Relaxed structures: Pm-3m TmIn3(100) on Fd-3m Ge(100)

4 cells of TmIn3(100) on 5 of Ge(100), with [001] along [01-3]; the film is strained by −1.8% and −1.8% in the plane and +1.8% along its normal. The learned potential PET-MAD placed the film on the substrate, for up to three pairs of terminations. DFT then relaxed up to 6 Å on each side of the interface, with the rest of the substrate held and the rest of the film rigid, and the same atoms of each slab alone.

The interface (80 Ge, 10 H, 36 In and 12 Tm atoms), relaxed in r2SCAN+rVV10:
138
Lattice="4.0008 8.0016 0 -8.0016 4.0008 0 0 0 50.4" pbc="T T F"
H -2.807 2.016 7.059
H -1.188 2.007 7.064
H -6.807 6.016 7.059
H -5.189 6.008 7.064
H -2.807 6.016 7.059
H -1.188 6.008 7.064
H 1.194 6.016 7.059
H 2.812 6.008 7.064
H -2.807 10.017 7.059
H -1.188 10.009 7.064
Ge -3.996 2.009 8.004
Ge 0.005 2.009 8.004
Ge -3.996 6.01 8.004
Ge 0.005 6.01 8.004
Ge -3.996 10.011 8.004
Ge 0.003 0.008 9.381
Ge -3.997 4.009 9.381
Ge 0.003 4.009 9.381
Ge -3.997 8.01 9.381
Ge 0.003 8.01 9.381
Ge -5.998 4.005 10.79
Ge -1.997 4.005 10.79
Ge 2.004 4.005 10.79
Ge -1.997 8.006 10.79
Ge 2.004 8.006 10.79
Ge -1.999 2.005 12.211
Ge -6 6.005 12.211
Ge -1.999 6.005 12.211
Ge 2.001 6.005 12.211
Ge -2 10.006 12.211
Ge -4.001 2 13.628
Ge 0 2 13.628
Ge -4.001 6.001 13.628
Ge 0 6.001 13.628
Ge -4.001 10.002 13.628
Ge 0 0 15.042
Ge -4.001 4.001 15.042
Ge 0 4.001 15.042
Ge -4.001 8.002 15.042
Ge 0 8.002 15.042
Ge -6.001 4.001 16.457
Ge -2 4.001 16.457
Ge 2 4.001 16.457
Ge -2 8.002 16.457
Ge 2 8.002 16.457
Ge -2 2 17.871
Ge -6.001 6.001 17.871
Ge -2 6.001 17.871
Ge 2 6.001 17.871
Ge -2 10.002 17.871
Ge -4.001 2 19.286
Ge 0 2 19.286
Ge -4.001 6.001 19.286
Ge 0 6.001 19.286
Ge -4.001 10.002 19.286
Ge 0 0 20.7
Ge -4.001 4.001 20.7
Ge 0 4.001 20.7
Ge -4.001 8.002 20.7
Ge 0 8.002 20.7
Ge -6.001 4.001 22.115
Ge -2 4.001 22.115
Ge 2 4.001 22.115
Ge -2 8.002 22.115
Ge 2 8.002 22.115
Ge -2 2 23.529
Ge -6.001 6.001 23.529
Ge -2 6.001 23.529
Ge 2 6.001 23.529
Ge -2 10.002 23.529
Ge 0.006 1.963 24.928
Ge -0.006 6.036 24.928
Ge -4.008 2.084 24.959
Ge -4.001 6 24.972
Ge -3.994 9.916 24.959
Ge -0.001 3.999 26.265
Ge -0.031 8.077 26.319
Ge -3.973 11.924 26.319
Ge -3.975 4.06 26.469
Ge -4.029 7.94 26.469
Ge 1.999 7.998 27.648
Ge 1.884 3.909 27.814
Ge -1.887 4.087 27.813
Ge -6.034 3.987 27.881
Ge -1.97 8.011 27.881
Ge -1.58 1.982 29.033
Ge 1.577 6.014 29.034
Ge -6.883 5.934 29.239
Ge -1.123 6.063 29.239
Ge -2.002 9.999 29.4
In 0.285 9.106 31.027
In -4.291 10.894 31.027
Tm -5.28 4.099 31.292
Tm -2.728 7.9 31.294
In -2.197 4.729 31.383
In -5.81 7.271 31.38
Tm -0.757 1.941 31.666
Tm 0.751 6.056 31.667
In -2.003 10.001 33.646
In -3.081 2.935 33.691
In -4.004 6 33.679
In -4.927 9.064 33.691
In -0.003 3.999 33.828
In -6.923 4.95 33.818
In -1.083 7.05 33.819
In 1.997 8 33.816
In -0.031 9.003 36.047
In -3.975 10.998 36.046
Tm -1.016 2.004 36.079
Tm -4.971 3.998 36.106
In -1.996 5.019 36.062
Tm 1.011 5.995 36.079
In -6.011 6.981 36.062
Tm -3.037 8.002 36.106
In -3.003 2.999 38.38
In -0.003 4 38.38
In -7.004 5 38.38
In -4.004 6 38.38
In -1.003 7 38.38
In 1.998 8 38.38
In -5.004 9.001 38.38
In -2.003 10.001 38.38
Tm -1.004 1.997 40.683
Tm -5.005 3.997 40.683
Tm 0.996 5.998 40.683
Tm -3.005 7.998 40.683
In -2.004 4.999 40.823
In -6.005 7 40.823
In -0.003 9 40.823
In -4.004 11.001 40.823
In -3.005 2.997 43.22
In -0.002 3.997 43.216
In -7.006 4.997 43.22
In -4.003 5.997 43.216
In -1.005 6.998 43.22
In 1.998 7.998 43.216
In -5.006 8.998 43.22
In -2.003 9.998 43.216

The strained slab of Pm-3m TmIn3(100) alone (36 In and 12 Tm atoms), relaxed in r2SCAN+rVV10:
48
Lattice="4.0008 8.0016 0 -8.0016 4.0008 0 0 0 25.6" pbc="T T F"
In -2.003 5 6.888
In -6.004 7 6.888
In -0.003 9.001 6.888
In -4.003 11.001 6.888
Tm -1.003 1.999 7.091
Tm -5.004 4 7.091
Tm 0.998 6 7.091
Tm -3.003 8.001 7.091
In -3.003 2.999 9.285
In -0.002 4 9.285
In -7.004 5 9.285
In -4.003 6 9.285
In -1.003 7 9.285
In 1.998 8 9.285
In -5.003 9.001 9.285
In -2.003 10.001 9.285
Tm -1.002 1.999 11.624
Tm -5.003 3.999 11.624
In -2.002 4.999 11.639
Tm 0.998 6 11.624
In -6.003 7 11.639
Tm -3.002 8 11.624
In -0.002 9 11.639
In -4.003 11.001 11.639
In -3.002 2.999 13.946
In -0.001 3.999 13.946
In -7.003 4.999 13.946
In -4.002 6 13.946
In -1.001 7 13.946
In 1.999 8 13.946
In -5.002 9 13.946
In -2.002 10 13.946
Tm -1.003 1.996 16.249
Tm -5.004 3.997 16.249
Tm 0.998 5.997 16.249
Tm -3.003 7.998 16.249
In -2.002 4.999 16.389
In -6.003 6.999 16.389
In -0.002 9 16.389
In -4.003 11 16.389
In -3.004 2.996 18.786
In -0.001 3.996 18.782
In -7.005 4.997 18.786
In -4.002 5.997 18.782
In -1.003 6.997 18.786
In 2 7.997 18.782
In -5.004 8.998 18.786
In -2.001 9.998 18.782

The interface (80 Ge, 10 H, 36 In and 12 Tm atoms), relaxed in r2SCAN+rVV10:
138
Lattice="4.0008 8.0016 0 -8.0016 4.0008 0 0 0 50.4" pbc="T T F"
H -2.807 2.016 7.043
H -1.188 2.007 7.048
H -6.807 6.016 7.043
H -5.189 6.008 7.048
H -2.807 6.016 7.043
H -1.188 6.008 7.048
H 1.194 6.016 7.043
H 2.812 6.008 7.048
H -2.807 10.017 7.043
H -1.188 10.009 7.048
Ge -3.996 2.009 7.987
Ge 0.005 2.009 7.987
Ge -3.996 6.01 7.987
Ge 0.005 6.01 7.987
Ge -3.996 10.011 7.987
Ge 0.003 0.008 9.365
Ge -3.997 4.009 9.365
Ge 0.003 4.009 9.365
Ge -3.997 8.01 9.365
Ge 0.003 8.01 9.365
Ge -5.998 4.005 10.774
Ge -1.997 4.005 10.774
Ge 2.004 4.005 10.774
Ge -1.997 8.006 10.774
Ge 2.004 8.006 10.774
Ge -1.999 2.005 12.195
Ge -6 6.005 12.195
Ge -1.999 6.005 12.195
Ge 2.001 6.005 12.195
Ge -2 10.006 12.195
Ge -4.001 2 13.611
Ge 0 2 13.611
Ge -4.001 6.001 13.611
Ge 0 6.001 13.611
Ge -4.001 10.002 13.611
Ge 0 0 15.026
Ge -4.001 4.001 15.026
Ge 0 4.001 15.026
Ge -4.001 8.002 15.026
Ge 0 8.002 15.026
Ge -6.001 4.001 16.44
Ge -2 4.001 16.44
Ge 2 4.001 16.44
Ge -2 8.002 16.44
Ge 2 8.002 16.44
Ge -2 2 17.855
Ge -6.001 6.001 17.855
Ge -2 6.001 17.855
Ge 2 6.001 17.855
Ge -2 10.002 17.855
Ge -4.001 2 19.269
Ge 0 2 19.269
Ge -4.001 6.001 19.269
Ge 0 6.001 19.269
Ge -4.001 10.002 19.269
Ge 0 0 20.684
Ge -4.001 4.001 20.684
Ge 0 4.001 20.684
Ge -4.001 8.002 20.684
Ge 0 8.002 20.684
Ge -6.001 4.001 22.098
Ge -2 4.001 22.098
Ge 2 4.001 22.098
Ge -2 8.002 22.098
Ge 2 8.002 22.098
Ge -2 2 23.513
Ge -6.001 6.001 23.513
Ge -2 6.001 23.513
Ge 2 6.001 23.513
Ge -2 10.002 23.513
Ge -0.01 1.941 24.911
Ge -3.995 2.058 24.925
Ge -0.011 5.945 24.919
Ge -3.995 6.055 24.916
Ge -4.001 10.012 24.978
Ge -0.018 7.998 26.236
Ge -0.058 3.906 26.321
Ge -3.967 4.094 26.345
Ge -0.008 0.013 26.432
Ge -4.013 8 26.408
Ge 1.92 3.952 27.735
Ge -5.943 4.044 27.785
Ge -1.933 7.955 27.757
Ge 1.891 8.026 27.759
Ge -2.004 3.979 27.86
Ge 1.397 5.958 29.019
Ge -1.406 9.997 29.036
Ge -2.882 1.998 29.163
Ge -1.164 5.981 29.156
Ge -5.948 6.036 29.255
In 0.396 1.49 31.344
In -4.301 6.6 31.286
In 2.608 5.59 31.412
In -2.454 10.572 31.439
In -3.393 3.615 31.53
In -1.39 7.488 31.516
In 1.583 8.518 31.498
In -0.424 4.475 31.562
In 1.617 3.488 33.661
In -0.395 9.549 33.742
Tm -3.42 8.493 33.778
Tm -1.363 2.496 33.942
Tm -5.401 4.523 33.862
In -2.365 5.513 33.871
Tm 0.624 6.548 33.927
In 3.606 7.52 33.857
In 2.598 5.488 36.15
In -4.397 6.534 36.141
In -2.407 10.512 36.136
In 0.629 1.541 36.17
In -3.417 3.512 36.166
In -0.398 4.512 36.171
In -1.39 7.553 36.159
In 1.605 8.52 36.196
Tm -1.39 2.518 38.454
In 1.61 3.518 38.454
Tm -5.391 4.519 38.454
In -2.39 5.519 38.454
Tm 0.61 6.519 38.454
In 3.611 7.519 38.454
Tm -3.391 8.52 38.454
In -0.39 9.52 38.454
In 0.608 1.522 40.825
In -3.393 3.522 40.825
In -0.395 4.524 40.826
In 2.608 5.522 40.825
In -4.396 6.524 40.826
In -1.393 7.523 40.825
In 1.606 8.525 40.826
In -2.395 10.525 40.826
Tm -1.395 2.521 43.108
Tm -5.396 4.521 43.108
Tm 0.606 6.521 43.108
Tm -3.395 8.522 43.108
In 1.606 3.521 43.24
In -2.394 5.521 43.24
In 3.607 7.521 43.24
In -0.394 9.522 43.24

The strained slab of Pm-3m TmIn3(100) alone (36 In and 12 Tm atoms), relaxed in r2SCAN+rVV10:
48
Lattice="4.0008 8.0016 0 -8.0016 4.0008 0 0 0 25.6" pbc="T T F"
In 0.581 1.524 6.887
In -3.42 3.524 6.887
In -0.42 4.524 6.89
In 2.581 5.524 6.887
In -4.42 6.525 6.889
In -1.421 7.524 6.888
In 1.581 8.525 6.889
In -2.42 10.526 6.889
In 1.582 3.525 9.23
In -2.42 5.525 9.231
In 3.582 7.526 9.229
In -0.419 9.527 9.23
Tm -1.419 2.525 9.389
Tm -5.42 4.525 9.388
Tm 0.581 6.526 9.387
Tm -3.419 8.526 9.389
In 0.582 1.525 11.675
In -3.419 3.526 11.675
In -0.418 4.526 11.675
In 2.582 5.527 11.675
In -4.419 6.527 11.675
In -1.419 7.527 11.675
In 1.582 8.527 11.675
In -2.419 10.527 11.675
Tm -1.418 2.526 13.999
In 1.583 3.526 13.999
Tm -5.419 4.526 13.999
In -2.418 5.527 13.999
Tm 0.583 6.527 13.999
In 3.583 7.527 13.999
Tm -3.418 8.527 13.999
In -0.418 9.527 13.999
In 0.58 1.529 16.37
In -3.421 3.53 16.37
In -0.422 4.532 16.371
In 2.58 5.53 16.37
In -4.423 6.532 16.371
In -1.42 7.53 16.37
In 1.578 8.532 16.371
In -2.423 10.533 16.371
Tm -1.422 2.528 18.654
Tm -5.423 4.529 18.654
Tm 0.578 6.529 18.654
Tm -3.423 8.53 18.654
In 1.579 3.528 18.785
In -2.422 5.529 18.785
In 3.579 7.529 18.785
In -0.422 9.53 18.785
